Relaxed structures from a DFT study of these cases:
- an O vacancy near the interface of amorphous SiO2 on amorphous InGaZnO4
- an O vacancy with added 2 F near the interface of amorphous SiO2 on amorphous InGaZnO4

They can include metastable forms and reference structures, such as a clean host or a free molecule. Learned potentials proposed many of the starting structures, and made any amorphous part.

A periodic cell (F2Ga20In20O149Si35Zn20), relaxed in r2SCAN:
246
Lattice="11 0 0 0 11 0 0 0 26.3236" pbc="T T T"
O 4.267 7.441 0.042
O 7.574 9.993 0.146
Si 9.265 10.069 0.087
O 9.713 0.555 0.348
O 6.655 1.928 0.33
O 4.57 3.804 0.446
Zn 8.79 2.147 0.585
Zn 0.444 5.846 0.607
O 1.452 7.626 0.645
Ga 6.24 0.198 0.692
O 2.14 2.582 0.717
O 2.18 10.554 0.835
In 5.364 5.821 0.895
O 9.532 6.045 1.044
O 6.668 7.446 1.128
O 9.915 9.084 1.228
Zn 2.96 3.94 1.968
In 8.606 7.57 1.97
Ga 0.805 8.758 2.013
In 1.911 1.078 2.207
O 9.029 3.23 2.16
O 1.037 4.788 2.219
O 6.015 10.8 2.455
O 4.286 5.422 2.66
Zn 4.569 9.407 2.73
Ga 10.662 3.648 2.854
O 2.661 8.502 2.891
O 5.989 2.875 3.131
O 0.71 10.307 3.148
O 10.87 7.508 3.155
O 0.443 2.062 3.336
O 3.134 2.583 3.436
O 3.498 10.971 3.367
Zn 7.848 2.519 3.478
Zn 3.626 7.013 3.737
O 8.11 8.563 3.728
Ga 5.542 4.538 3.773
Zn 7.374 10.316 3.835
O 7.005 5.651 3.925
Zn 0.746 5.936 3.946
In 5.035 1.242 3.999
O 8.54 0.841 4.216
Ga 2.22 9.898 4.187
O 5.105 8.23 4.26
O 10.316 4.543 4.503
In 10.624 0.638 4.652
O 2.394 6.15 4.931
Zn 6.794 7.411 4.902
In 9.896 8.208 4.868
Ga 2.551 2.231 5.165
O 6.146 10.909 5.264
O 1.738 0.586 5.403
O 4.757 4.603 5.44
In 8.364 4.95 5.415
O 7.27 3.145 5.551
O 2.619 9.031 5.728
O 10.585 9.871 5.785
O 4.257 1.917 5.912
O 8.559 6.963 5.909
Zn 5.019 9.326 5.96
O 0.173 7.003 6.119
In 7.912 1.235 6.348
O 10.094 1.874 6.304
O 1.856 3.574 6.268
Zn 10.859 3.664 6.316
Ga 3.144 4.995 6.271
Ga 1.877 7.538 6.52
Ga 5.614 3.499 6.717
O 6.199 7.94 6.937
O 9.449 4.767 7.298
In 1.982 10.492 7.266
O 3.004 6.395 7.435
O 8.158 10.484 7.443
Ga 10.007 6.614 7.538
O 6.134 1.827 7.603
O 6.604 4.896 7.632
O 4.245 10.14 7.563
Ga 4.51 0.958 7.656
Zn 10.031 9.845 7.661
O 4.003 3.913 7.893
Ga 7.52 8.809 7.877
O 2.751 1.264 8.195
O 1.564 8.614 8.196
Zn 10.362 1.668 8.337
Zn 5.675 6.579 8.347
O 9.225 8.127 8.301
O 8.488 2.208 8.44
Ga 2.401 3.036 8.444
O 0.315 0.006 8.479
Ga 7.962 4.013 8.6
O 0.568 3.241 8.746
O 0.365 6.141 8.797
Ga 6.825 1.45 9.398
In 2.3 6.94 9.397
O 4.371 7.594 9.468
O 6.856 9.064 9.592
O 5.044 0.69 9.672
Ga 10.787 4.652 9.674
In 4.777 9.581 9.718
Zn 4.848 4.082 9.831
O 6.63 3.281 9.917
O 8.954 4.871 9.928
Zn 0.935 9.607 9.982
O 3.144 3.014 10.237
O 6.307 6.074 10.41
O 3.494 5.534 10.573
O 2.858 10.079 10.695
O 7.696 0.67 10.82
In 3.142 1.09 10.935
In 8.379 9.608 10.888
O 10.337 10.29 10.868
O 1.411 7.958 11.096
Ga 7.946 5.818 11.22
O 0.551 4.939 11.334
Ga 4.804 6.699 11.296
O 9.805 2.485 11.417
Zn 2.383 4.239 11.529
O 8.994 7.262 11.667
Ga 10.608 0.862 11.831
In 7.777 2.621 11.797
O 1.3 1.582 11.96
O 4.812 8.473 11.995
O 5.757 2.448 12.336
In 0.17 6.865 12.367
Zn 10.607 3.797 12.629
O 7.634 4.602 12.572
In 2.74 8.876 12.677
O 7.606 9.461 12.82
O 3.631 1.031 13.005
O 4.596 5.682 13.055
O 9.96 0.02 13.42
O 2.22 6.815 13.404
Si 5.119 1.484 13.504
O 2.482 4.122 13.457
Zn 8.55 7.876 13.543
Ga 5.8 9.15 13.504
O 5.954 0.098 13.704
O 10.273 5.462 13.67
O 10.442 8.362 13.702
O 1.423 10.132 13.667
Zn 7.943 0.173 13.757
In 5.972 4.178 13.863
Si 3.155 5.573 13.898
In 1.957 1.988 13.989
O 8.247 2.079 13.998
Si 10.908 9.858 14.113
O 10.898 2.639 14.15
O 6.698 7.691 14.365
O 4.102 9.1 14.438
O 5.008 2.52 14.717
Si 9.495 2.515 14.971
Si 9.808 5.423 15.22
O 8.702 6.615 15.449
O 6.427 5.233 15.503
O 3.503 5.553 15.48
O 9.144 3.99 15.558
Si 7.043 6.677 15.606
O 10.58 10.023 15.704
O 2.108 1.915 15.983
Si 4.087 9.513 16.018
O 9.717 1.499 16.204
O 0.095 5.656 16.158
O 5.527 10.212 16.235
O 2.843 10.436 16.429
O 8.052 10.533 16.366
Si 9.621 10.942 16.612
O 6.428 1.558 16.937
O 4.573 3.666 17.017
Si 3.686 4.997 17.004
O 6.635 7.353 17.015
O 4.122 8.251 17.01
Si 2.579 0.898 17.112
Si 6.644 10.966 17.091
O 2.171 4.787 17.578
Si 0.69 5.436 17.635
Si 5.192 2.348 17.66
Si 5.238 7.423 17.843
O 3.983 1.291 17.853
O 4.503 5.999 17.994
O 10.019 10.756 18.153
O 1.459 0.776 18.288
O 0.766 6.914 18.303
O 10.654 4.542 18.513
O 6.587 10.527 18.656
Si 0.046 0.642 19.046
F 5.942 2.715 19.019
O 10.31 2.058 19.296
O 5.698 8.11 19.251
F 3.75 3.449 19.575
O 2.705 8.225 19.563
Si 1.365 7.335 19.725
Si 10.399 3.579 19.783
Si 5.915 9.63 19.825
O 4.411 10.09 20.258
O 1.784 5.993 20.528
O 0.225 10.91 20.465
O 0.314 8.242 20.565
O 9.104 4.014 20.683
O 0.634 3.693 20.806
Si 3.394 8.976 20.83
O 4.861 5.369 20.925
Si 4.294 3.858 20.995
O 6.756 9.744 21.197
Si 0.637 9.637 21.351
Si 1.608 4.731 21.506
O 5.256 2.847 21.747
O 2.225 9.69 21.684
O 2.929 3.859 21.832
O 4.106 7.85 21.756
Si 4.853 6.473 22.116
Si 8.847 3.899 22.283
O 6.401 6.79 22.401
O 7.675 2.853 22.598
O 10.847 9.657 22.742
Si 6.785 10.28 22.748
O 8.838 7.952 22.829
O 6.091 0.733 22.945
Si 6.193 2.335 22.953
O 10.201 3.439 23.034
O 1.393 5.33 22.996
O 8.487 5.339 22.983
O 8.367 10.527 23.06
Si 7.78 6.796 23.206
O 4.107 5.775 23.403
Si 9.425 9.364 23.411
O 6.14 9.226 23.769
Si 2.678 5.217 24.003
O 5.729 2.933 24.403
Si 10.506 3.427 24.628
O 2.791 3.741 24.681
O 7.517 6.863 24.815
O 0.641 2.314 24.896
O 9.642 9.326 25.01
O 2.959 0.994 25.084
O 2.311 6.324 25.127
O 2.767 9.134 25.123
O 9.041 3.17 25.31
O 10.836 4.899 25.272
Si 2.178 2.412 25.42
In 6.184 8.469 25.645
In 8.673 5.278 25.693
Si 2.704 7.69 25.895
Si 3.149 10.559 25.872
Si 5.887 3.243 25.996
O 6.826 4.561 26.285
O 4.766 10.367 26.252

A periodic cell (F2Ga20In20O149Si35Zn20, charge +2), relaxed in r2SCAN:
246
Lattice="11 0 0 0 11 0 0 0 26.3236" pbc="T T T"
O 4.811 10.302 0
O 6.935 4.536 0.106
Si 9.346 10.048 0.081
O 7.653 9.962 0.167
O 9.822 0.527 0.338
O 6.774 1.882 0.489
Zn 8.905 2.119 0.557
O 4.675 3.743 0.589
Zn 0.466 5.796 0.573
O 1.552 7.508 0.561
Ga 6.313 0.139 0.741
O 2.177 2.518 0.743
O 2.187 10.451 0.843
In 5.425 5.807 0.942
O 9.564 6.043 0.981
O 6.675 7.473 1.138
O 10.012 9.055 1.208
In 8.648 7.575 1.91
Ga 0.912 8.723 1.933
Zn 3.025 3.887 1.977
In 1.933 1.011 2.211
O 9.112 3.189 2.15
O 1.082 4.743 2.196
O 6.05 10.763 2.503
O 4.318 5.411 2.692
Zn 4.611 9.376 2.731
Ga 10.731 3.603 2.862
O 2.722 8.461 2.87
O 10.954 7.479 3.107
O 6.03 2.845 3.194
O 0.746 10.258 3.151
O 0.507 2.027 3.383
Zn 7.881 2.455 3.388
O 3.522 10.934 3.384
O 3.179 2.549 3.458
O 8.157 8.543 3.694
Ga 5.562 4.512 3.801
Zn 3.673 6.986 3.76
O 7.025 5.628 3.916
Zn 0.808 5.907 3.889
Zn 7.411 10.286 3.865
In 5.046 1.216 4.027
O 8.559 0.835 4.229
Ga 2.246 9.845 4.179
O 5.147 8.216 4.294
O 10.375 4.509 4.503
In 10.644 0.611 4.669
In 9.952 8.174 4.805
O 2.41 6.139 4.948
Zn 6.842 7.397 4.888
Ga 2.551 2.211 5.168
O 6.189 10.901 5.301
O 1.744 0.564 5.436
In 8.418 4.911 5.351
O 4.774 4.598 5.467
O 7.271 3.158 5.636
O 2.65 9.011 5.736
O 10.559 9.843 5.776
O 4.253 1.891 5.942
O 8.587 6.932 5.86
Zn 5.039 9.317 5.986
O 0.18 7.001 6.114
O 10.08 1.848 6.341
O 1.863 3.55 6.296
Zn 10.864 3.644 6.336
Ga 3.155 4.979 6.291
In 7.888 1.224 6.355
Ga 1.89 7.511 6.497
Ga 5.635 3.505 6.742
O 6.231 7.951 6.956
O 9.429 4.754 7.286
In 2.007 10.483 7.274
O 3.03 6.402 7.442
Ga 9.983 6.606 7.505
O 8.166 10.522 7.524
Zn 10.033 9.817 7.642
O 4.261 10.153 7.584
Ga 4.503 0.976 7.676
O 6.129 1.836 7.657
O 6.541 4.884 7.753
O 3.984 3.904 7.902
Ga 7.52 8.84 7.922
O 1.548 8.628 8.196
O 2.744 1.252 8.271
Zn 5.636 6.606 8.329
O 9.214 8.113 8.29
Zn 10.33 1.653 8.353
Ga 2.374 3.041 8.437
O 8.472 2.221 8.52
O 0.303 10.997 8.485
Ga 7.956 4.022 8.619
O 0.537 3.231 8.753
O 0.365 6.143 8.762
Ga 6.822 1.463 9.443
In 2.272 6.959 9.382
O 4.349 7.636 9.467
O 6.844 9.086 9.637
O 5.032 0.711 9.729
Ga 10.78 4.671 9.652
Zn 4.825 4.129 9.794
In 4.765 9.616 9.757
O 8.947 4.939 9.896
Zn 0.891 9.625 9.969
O 6.583 3.264 10.051
O 3.114 3.066 10.246
O 6.27 6.098 10.439
O 3.453 5.581 10.58
O 2.817 10.103 10.717
O 10.278 10.326 10.832
O 7.61 0.688 10.943
In 3.082 1.121 10.874
In 8.342 9.596 10.964
Ga 7.953 5.909 11.149
O 1.371 8.005 11.08
O 0.507 4.971 11.334
Ga 4.756 6.777 11.252
O 9.707 2.522 11.412
Zn 2.35 4.28 11.543
O 8.959 7.362 11.657
Ga 10.522 0.901 11.796
O 1.226 1.587 11.886
In 7.684 2.633 11.889
O 4.78 8.534 11.995
In 0.147 6.917 12.36
O 7.733 4.687 12.525
Zn 10.465 3.879 12.59
In 2.699 8.936 12.691
O 5.733 2.698 12.848
O 7.578 9.47 12.916
O 3.591 1.18 12.967
O 4.537 5.813 13.053
O 9.912 0.057 13.396
O 2.162 6.876 13.406
O 2.487 4.164 13.475
Ga 5.771 9.141 13.521
Zn 8.542 7.881 13.595
O 5.902 0.132 13.665
Si 5.014 1.474 13.674
In 6.061 4.551 13.743
O 10.228 5.534 13.656
O 10.427 8.409 13.704
O 1.379 10.209 13.681
Zn 7.904 0.192 13.828
In 1.803 1.96 13.902
Si 3.098 5.639 13.908
O 8.182 2.103 14.05
O 10.8 2.706 14.083
Si 10.861 9.912 14.126
O 6.646 7.634 14.371
O 4.101 9.115 14.463
Si 9.451 2.564 14.983
O 4.697 2.106 15.128
Si 9.805 5.47 15.217
O 3.48 5.647 15.484
O 8.688 6.654 15.464
O 9.121 4.048 15.556
O 6.418 5.231 15.565
Si 7.037 6.698 15.661
O 10.467 10.07 15.705
O 1.775 1.773 15.88
Si 4.05 9.543 16.044
O 0.112 5.709 16.115
O 9.688 1.552 16.21
O 5.417 10.393 16.265
O 2.693 10.33 16.371
O 7.948 10.656 16.381
Si 9.536 0.002 16.637
Si 4.84 2.233 16.754
Si 2.345 0.796 16.999
Si 3.656 5.104 17.018
O 6.324 1.67 17.128
O 4.507 3.753 17.056
O 6.655 7.385 17.058
O 4.183 8.33 17.077
Si 6.562 0.061 17.177
O 3.773 1.34 17.562
O 2.154 4.888 17.608
Si 0.675 5.553 17.613
Si 5.266 7.464 17.908
O 4.504 6.058 18.007
O 0.759 7.053 18.22
O 9.893 10.796 18.187
O 1.349 0.679 18.258
O 10.652 4.668 18.502
O 6.542 10.538 18.701
Si 10.948 0.692 19.047
O 10.271 2.149 19.166
O 5.744 8.107 19.322
F 5.422 2.956 19.62
O 2.714 8.2 19.618
Si 10.473 3.632 19.726
Si 1.262 7.492 19.676
Si 5.932 9.629 19.895
O 0.232 8.506 20.389
O 4.434 10.044 20.362
O 0.16 0.115 20.531
F 3.364 1.8 20.544
O 3.333 4.319 20.537
O 0.839 3.615 20.614
O 1.412 6.172 20.6
Si 4.328 3.025 20.733
O 9.228 4.07 20.679
O 5.08 5.492 20.822
Si 3.372 8.956 20.901
Si 1.843 4.74 21.131
O 6.82 9.785 21.227
Si 0.608 9.788 21.322
O 2.192 9.745 21.663
O 4.018 7.81 21.874
Si 4.913 6.483 22.106
O 4.956 2.974 22.194
Si 8.864 3.919 22.248
O 6.464 6.898 22.311
O 7.583 2.969 22.487
O 1.931 4.778 22.726
O 10.858 9.713 22.73
O 8.88 7.98 22.828
Si 6.818 10.325 22.775
O 6.13 0.786 22.931
O 10.207 3.409 22.99
O 8.526 5.362 22.964
Si 6.187 2.387 23.067
O 8.388 10.557 23.133
Si 7.826 6.82 23.175
O 4.356 5.634 23.388
Si 9.46 9.389 23.42
O 6.142 9.262 23.774
Si 2.924 5.087 23.956
O 5.91 2.879 24.584
Si 10.588 3.435 24.57
O 0.761 2.358 24.837
O 2.994 3.702 24.802
O 2.345 6.343 24.808
O 7.504 6.84 24.776
O 9.707 9.298 25.009
O 3.02 0.935 25.133
O 2.845 9.091 25.095
O 10.906 4.93 25.167
O 9.14 3.164 25.298
Si 2.268 2.373 25.446
In 8.711 5.262 25.631
In 6.197 8.445 25.631
Si 2.758 7.594 25.756
Si 3.194 10.486 25.896
Si 6.011 3.203 26.165
O 4.313 7.295 26.229

A periodic cell (F2Ga20In20O149Si35Zn20), relaxed in r2SCAN:
246
Lattice="11 0 0 0 11 0 0 0 26.3236" pbc="T T T"
O 6.917 4.54 0.03
Si 9.334 10.096 0.128
O 7.643 9.968 0.216
O 4.712 10.27 0.194
O 6.738 1.889 0.435
O 9.783 0.551 0.536
O 1.579 7.47 0.548
Zn 8.846 2.149 0.596
O 4.674 3.753 0.587
Zn 0.489 5.784 0.59
Ga 6.287 0.151 0.735
O 2.182 2.495 0.747
O 2.044 10.399 0.825
In 5.433 5.797 0.926
O 9.581 5.996 1.044
O 6.667 7.474 1.164
O 10.03 9.026 1.166
In 8.659 7.571 1.894
Ga 0.939 8.749 1.877
Zn 3.038 3.875 1.963
In 1.881 1.005 2.197
O 9.083 3.218 2.194
O 1.1 4.732 2.213
O 6.075 10.824 2.516
Zn 4.616 9.41 2.619
O 4.324 5.421 2.686
O 2.731 8.477 2.827
Ga 10.72 3.62 2.868
O 10.996 7.5 3.095
O 6.037 2.861 3.197
O 0.734 10.26 3.168
O 3.508 10.955 3.314
O 0.5 2.044 3.393
Zn 7.882 2.458 3.448
O 3.187 2.562 3.46
Zn 3.697 7.019 3.729
O 8.191 8.56 3.677
Ga 5.565 4.527 3.792
O 7.027 5.644 3.917
Zn 0.831 5.924 3.885
Zn 7.413 10.295 3.86
In 5.033 1.228 4.003
Ga 2.268 9.845 4.141
O 5.159 8.268 4.22
O 8.573 0.829 4.255
O 10.381 4.537 4.504
In 10.656 0.61 4.68
Zn 6.854 7.433 4.834
In 9.992 8.19 4.789
O 2.444 6.165 4.941
Ga 2.549 2.226 5.162
In 8.422 4.931 5.342
O 6.182 10.93 5.29
O 1.765 0.573 5.426
O 4.788 4.606 5.466
O 7.29 3.163 5.638
O 2.68 9.031 5.702
O 8.626 6.949 5.848
O 10.563 9.848 5.804
O 4.255 1.913 5.944
Zn 5.043 9.362 5.93
O 0.233 7.003 6.1
O 10.104 1.85 6.341
O 1.853 3.58 6.255
Zn 10.86 3.645 6.322
Ga 3.155 4.968 6.266
In 7.907 1.214 6.368
Ga 1.947 7.529 6.483
Ga 5.631 3.484 6.731
O 6.208 7.96 6.88
O 9.426 4.756 7.28
In 1.994 10.487 7.262
O 3.196 6.441 7.402
Ga 9.999 6.61 7.463
O 8.121 10.486 7.535
O 6.127 1.825 7.647
O 4.251 10.147 7.572
Ga 4.5 0.967 7.677
Zn 10.001 9.823 7.669
O 6.482 4.879 7.769
O 3.964 3.926 7.909
Ga 7.5 8.773 7.92
Zn 5.299 6.601 8.007
O 1.597 8.595 8.15
O 2.746 1.262 8.275
O 9.214 8.088 8.285
Zn 10.363 1.652 8.356
O 8.48 2.207 8.485
Ga 2.405 3.048 8.504
O 0.317 10.971 8.485
Ga 7.932 4.013 8.613
O 0.402 6.115 8.713
O 0.565 3.231 8.774
Ga 6.842 1.427 9.418
In 2.261 6.98 9.384
O 4.372 7.611 9.467
Ga 10.773 4.677 9.637
O 6.84 9.015 9.641
O 5.038 0.689 9.711
In 4.773 9.597 9.741
Zn 4.906 4.197 9.814
O 8.937 4.941 9.876
O 6.623 3.22 10.035
Zn 0.901 9.656 9.998
O 3.18 3.071 10.287
O 3.381 5.613 10.588
O 6.189 5.889 10.618
O 2.835 10.091 10.719
O 10.253 10.3 10.842
O 7.593 0.632 10.917
In 3.115 1.111 10.888
In 8.325 9.566 10.972
O 1.355 8.003 11.084
Ga 7.93 5.839 11.179
O 0.476 4.96 11.329
Ga 4.726 6.76 11.263
O 9.696 2.483 11.393
Zn 2.326 4.282 11.542
O 8.92 7.313 11.664
Ga 10.512 0.872 11.796
O 1.228 1.548 11.86
In 7.681 2.55 11.886
O 4.764 8.511 12.002
In 0.14 6.9 12.364
Zn 10.378 3.878 12.576
O 7.806 4.597 12.56
In 2.688 8.912 12.701
O 5.723 2.66 12.804
O 7.567 9.439 12.935
O 3.583 1.167 12.989
O 4.503 5.775 13.07
O 9.905 0.039 13.409
O 2.144 6.857 13.418
O 2.45 4.15 13.478
Ga 5.757 9.111 13.533
Zn 8.523 7.835 13.598
O 5.887 0.106 13.665
Si 5.016 1.46 13.682
In 6.058 4.519 13.694
O 10.23 5.523 13.668
O 10.401 8.387 13.7
O 1.361 10.168 13.682
Zn 7.895 0.143 13.869
In 1.781 1.985 13.868
Si 3.073 5.617 13.931
O 8.16 2.052 14.063
O 10.769 2.685 14.059
Si 10.842 9.886 14.133
O 6.615 7.58 14.352
O 4.096 9.076 14.48
Si 9.438 2.526 14.981
O 4.761 2.139 15.121
Si 9.784 5.439 15.221
O 8.654 6.615 15.45
O 9.103 4.013 15.544
O 6.393 5.177 15.532
O 3.446 5.632 15.504
Si 7.002 6.646 15.645
O 10.438 10.034 15.712
O 1.785 1.747 15.83
O 0.071 5.689 16.136
Si 4.042 9.514 16.064
O 9.689 1.518 16.21
O 5.419 10.358 16.266
O 2.664 10.283 16.356
O 7.936 10.634 16.434
Si 9.53 10.975 16.665
Si 4.841 2.225 16.768
Si 2.34 0.771 16.957
Si 3.611 5.087 17.047
O 6.63 7.34 17.036
O 6.318 1.65 17.149
O 4.437 3.724 17.064
O 4.174 8.314 17.111
Si 6.535 0.04 17.215
O 3.786 1.26 17.485
O 2.108 4.913 17.617
Si 0.608 5.515 17.647
Si 5.264 7.428 17.924
O 4.498 6.026 18.014
O 1.326 0.717 18.197
O 9.914 10.765 18.206
O 0.601 6.999 18.287
O 10.617 4.558 18.483
O 6.482 10.513 18.734
Si 10.969 0.686 19.054
O 10.216 2.095 19.232
O 5.772 8.066 19.32
F 5.966 3.637 19.504
O 2.593 8 19.674
Si 10.477 3.586 19.773
Si 1.093 7.393 19.768
Si 5.851 9.592 19.916
F 4.03 2.47 19.956
O 4.308 9.906 20.292
O 0.129 8.511 20.426
O 0.306 0.1 20.507
O 3.271 4.647 20.458
O 0.851 3.535 20.615
Si 4.751 3.828 20.559
O 9.244 4.092 20.712
O 1.07 6.095 20.716
Si 3.335 8.765 20.903
O 5.468 5.364 20.992
Si 1.835 4.715 21.108
Si 0.622 9.763 21.339
O 6.68 9.768 21.284
O 2.18 9.548 21.728
O 4.085 7.651 21.807
O 5.001 3.147 22.067
Si 5.066 6.377 22.128
Si 8.872 3.965 22.277
O 7.609 3.02 22.554
O 6.463 7.056 22.613
O 1.932 4.712 22.727
O 10.839 9.845 22.729
O 6.078 0.884 22.829
Si 6.734 10.414 22.793
O 8.934 8.052 22.876
Si 6.124 2.491 22.965
O 10.212 3.433 23.021
O 8.567 5.415 23.018
O 8.329 10.617 23.082
Si 7.898 6.885 23.262
O 4.398 5.59 23.426
Si 9.441 9.506 23.412
Si 2.955 5.034 23.914
O 6.066 9.5 23.936
O 5.829 2.883 24.533
Si 10.602 3.418 24.588
O 2.996 3.66 24.808
O 2.365 6.289 24.796
O 0.754 2.317 24.855
O 7.693 6.935 24.894
O 9.709 9.494 25.002
O 2.846 9.057 25.105
O 3.004 0.886 25.174
O 10.929 4.901 25.213
O 9.16 3.145 25.332
Si 2.269 2.345 25.444
In 6.235 8.423 25.623
In 8.749 5.241 25.661
Si 2.776 7.541 25.729
Si 3.139 10.439 25.937
Si 5.976 3.209 26.094
O 4.338 7.277 26.207

A periodic cell (F2Ga20In20O149Si35Zn20, charge +1, net moment 1 μB), relaxed in HSE06:
246
Lattice="11 0 0 0 11 0 0 0 26.3236" pbc="T T T"
O 6.933 4.55 0.084
Si 9.357 10.056 0.074
O 7.668 9.966 0.181
O 9.834 0.528 0.33
O 6.781 1.892 0.496
Zn 8.925 2.124 0.526
O 1.577 7.516 0.544
O 4.691 3.753 0.586
Zn 0.464 5.815 0.575
Ga 6.317 0.145 0.732
O 2.192 2.521 0.724
O 2.24 10.484 0.833
In 5.423 5.809 0.934
O 9.562 6.062 0.982
O 6.685 7.461 1.107
O 10.027 9.052 1.184
In 8.646 7.603 1.873
Ga 0.93 8.71 1.943
Zn 3.02 3.884 1.979
O 9.116 3.195 2.124
In 1.938 1.016 2.2
O 1.071 4.74 2.192
O 6.039 10.763 2.487
O 4.332 5.413 2.685
Zn 4.6 9.389 2.757
Ga 10.726 3.599 2.853
O 2.722 8.468 2.872
O 10.969 7.481 3.105
O 0.758 10.263 3.119
O 6.016 2.83 3.224
O 0.483 2.008 3.342
Zn 7.872 2.446 3.331
O 3.514 10.943 3.403
O 3.152 2.542 3.452
O 8.162 8.544 3.655
Ga 5.549 4.501 3.812
Zn 3.667 6.99 3.77
Zn 7.413 10.295 3.849
O 7.015 5.598 3.916
Zn 0.801 5.899 3.899
In 5.041 1.205 4.041
O 8.549 0.852 4.208
Ga 2.228 9.857 4.181
O 5.143 8.217 4.3
O 10.361 4.499 4.492
In 10.625 0.624 4.655
Zn 6.845 7.387 4.845
In 9.94 8.158 4.783
O 2.409 6.133 4.947
Ga 2.54 2.198 5.166
In 8.418 4.909 5.337
O 6.192 10.907 5.29
O 1.714 0.563 5.426
O 4.755 4.584 5.474
O 7.261 3.181 5.67
O 2.611 9.017 5.732
O 10.514 9.845 5.715
O 8.583 6.923 5.821
O 4.233 1.874 5.926
Zn 5.066 9.321 5.997
O 0.174 7.008 6.103
In 7.878 1.241 6.34
O 10.053 1.851 6.321
O 1.849 3.546 6.271
Zn 10.848 3.634 6.338
Ga 3.134 4.973 6.292
Ga 1.875 7.521 6.516
Ga 5.631 3.521 6.757
O 6.237 7.968 6.986
O 9.411 4.769 7.278
In 1.985 10.484 7.271
O 2.99 6.383 7.45
Ga 9.977 6.613 7.487
O 8.164 10.54 7.492
Zn 10.026 9.824 7.594
O 4.242 10.163 7.577
Ga 4.478 0.985 7.663
O 6.101 1.845 7.653
O 6.513 4.882 7.791
O 3.954 3.884 7.897
Ga 7.522 8.872 7.925
O 2.722 1.252 8.238
O 1.558 8.621 8.186
Zn 10.311 1.641 8.345
O 9.203 8.12 8.251
Ga 2.35 3.024 8.44
Zn 5.672 6.641 8.364
O 8.442 2.229 8.523
O 0.293 10.98 8.46
Ga 7.953 4.026 8.609
O 0.519 3.245 8.735
O 0.349 6.156 8.761
Ga 6.781 1.495 9.443
In 2.262 6.974 9.384
O 4.334 7.658 9.481
Ga 10.776 4.683 9.646
O 6.835 9.143 9.632
O 4.995 0.725 9.717
In 4.739 9.638 9.721
Zn 4.79 4.109 9.775
O 8.943 4.926 9.893
Zn 0.87 9.64 9.986
O 6.551 3.279 10.069
O 3.075 3.048 10.248
O 6.297 6.171 10.438
O 3.475 5.581 10.565
O 2.825 10.111 10.735
O 10.244 10.355 10.85
O 7.554 0.726 10.941
In 3.084 1.12 10.912
In 8.302 9.692 10.964
Ga 7.966 5.912 11.142
O 1.374 7.992 11.091
Ga 4.76 6.79 11.242
O 0.503 4.975 11.327
O 9.702 2.506 11.447
Zn 2.347 4.305 11.531
O 8.983 7.34 11.666
Ga 10.525 0.899 11.841
O 1.236 1.561 11.931
In 7.685 2.634 11.888
O 4.761 8.518 12.027
In 0.135 6.917 12.359
O 7.72 4.686 12.506
Zn 10.462 3.879 12.595
In 2.694 8.91 12.689
O 5.763 2.7 12.903
O 7.564 9.48 12.905
O 3.608 1.22 12.985
O 4.54 5.803 13.053
O 9.927 0.041 13.436
O 2.169 6.864 13.41
O 2.498 4.167 13.467
Ga 5.768 9.139 13.529
Zn 8.539 7.888 13.566
O 5.903 0.132 13.694
Si 5.028 1.478 13.707
In 6.074 4.57 13.734
O 10.236 5.531 13.67
O 10.42 8.392 13.72
O 1.386 10.148 13.7
Zn 7.909 0.185 13.863
In 1.826 2.015 13.914
Si 3.107 5.636 13.91
O 8.213 2.095 14.053
O 10.823 2.714 14.101
Si 10.869 9.886 14.146
O 6.674 7.646 14.385
O 4.115 9.126 14.486
Si 9.474 2.554 14.988
O 4.699 2.086 15.162
Si 9.813 5.458 15.227
O 6.428 5.239 15.55
O 3.481 5.63 15.485
O 8.701 6.638 15.485
O 9.134 4.035 15.564
Si 7.059 6.695 15.664
O 10.469 10.043 15.725
O 1.799 1.757 15.875
O 0.113 5.693 16.132
Si 4.063 9.548 16.063
O 9.711 1.538 16.212
O 5.42 10.405 16.301
O 2.706 10.324 16.408
O 7.951 10.674 16.387
Si 9.545 10.993 16.641
Si 4.838 2.232 16.782
Si 2.349 0.796 17.01
Si 3.656 5.103 17.023
O 4.511 3.755 17.065
O 6.671 7.37 17.062
O 4.206 8.328 17.081
Si 6.572 0.072 17.197
O 6.322 1.676 17.16
O 3.764 1.349 17.588
O 2.156 4.892 17.609
Si 0.668 5.532 17.629
Si 5.285 7.458 17.906
O 4.509 6.061 17.998
O 0.732 7.027 18.246
O 9.894 10.781 18.189
O 1.333 0.699 18.252
O 10.65 4.627 18.5
O 6.575 10.542 18.714
Si 10.941 0.68 19.052
O 10.237 2.12 19.191
O 5.775 8.109 19.308
O 2.705 8.172 19.615
F 5.291 2.784 19.656
Si 10.442 3.609 19.736
Si 1.265 7.445 19.698
Si 5.945 9.626 19.889
O 4.434 10.026 20.317
O 0.247 8.455 20.434
O 0.174 0.07 20.516
O 0.778 3.586 20.64
O 3.293 4.206 20.593
O 1.439 6.112 20.581
F 3.29 1.653 20.73
O 9.186 4.063 20.666
Si 4.226 2.908 20.794
O 5.235 5.563 20.751
Si 3.386 8.938 20.876
Si 1.837 4.67 21.132
O 6.808 9.783 21.232
Si 0.632 9.761 21.325
O 2.215 9.724 21.653
O 4.058 7.809 21.84
Si 4.969 6.496 22.078
O 4.949 2.952 22.213
Si 8.857 3.934 22.243
O 6.493 6.915 22.361
O 7.575 2.997 22.502
O 1.88 4.77 22.735
O 10.895 9.718 22.74
O 8.916 7.99 22.821
Si 6.845 10.332 22.773
O 6.166 0.792 22.925
O 10.197 3.415 22.98
O 8.554 5.38 22.953
Si 6.19 2.389 23.07
O 8.424 10.566 23.084
Si 7.862 6.835 23.181
O 4.339 5.612 23.295
Si 9.484 9.401 23.406
O 6.193 9.297 23.801
Si 2.919 5.096 23.914
O 5.918 2.863 24.591
Si 10.597 3.467 24.551
O 0.771 2.395 24.823
O 3.005 3.727 24.791
O 2.382 6.368 24.772
O 7.568 6.858 24.785
O 9.706 9.322 24.995
O 3.021 0.955 25.103
O 2.862 9.11 25.089
O 10.905 4.956 25.157
O 9.158 3.194 25.29
Si 2.28 2.395 25.428
In 8.722 5.271 25.642
In 6.225 8.447 25.62
Si 2.779 7.609 25.736
Si 3.218 10.513 25.874
Si 6.021 3.209 26.163
O 4.331 7.301 26.211
O 4.833 10.332 26.28
